Relaxed structures from a DFT study of gaseous BMeF; name: fluoro(methyl)boron

They can include metastable forms and fragments. An ion may have rearranged or come apart. Learned potentials proposed many of the starting structures.

The neutral form of BMeF (1 B, 1 C, 1 F and 3 H atoms, doublet), relaxed in ωB97X-D3(BJ):
6
pbc="F F F"
B -0.986 -0.463 0.31
C 0.314 0.086 -0.365
H 1.136 -0.582 -0.077
H 0.262 0.099 -1.453
H 0.554 1.087 0.011
F -1.28 -0.226 1.573

The cation of BMeF (1 B, 1 C, 1 F and 3 H atoms, charge +1, singlet), relaxed in ωB97X-D3(BJ):
6
pbc="F F F"
B -0.762 -0.179 0.571
C 0.409 0.098 -0.305
H 1.21 -0.617 -0.077
H 0.109 -0.009 -1.355
H 0.766 1.12 -0.126
F -1.731 -0.413 1.293

The anion of BMeF (1 B, 1 C, 1 F and 3 H atoms, charge -1, singlet), relaxed in ωB97X-D3(BJ):
6
pbc="F F F"
B -1.102 -0.546 -0.021
C 0.337 0.142 -0.307
H 1.109 -0.489 0.168
H 0.575 0.239 -1.368
H 0.383 1.136 0.171
F -1.302 -0.482 1.357
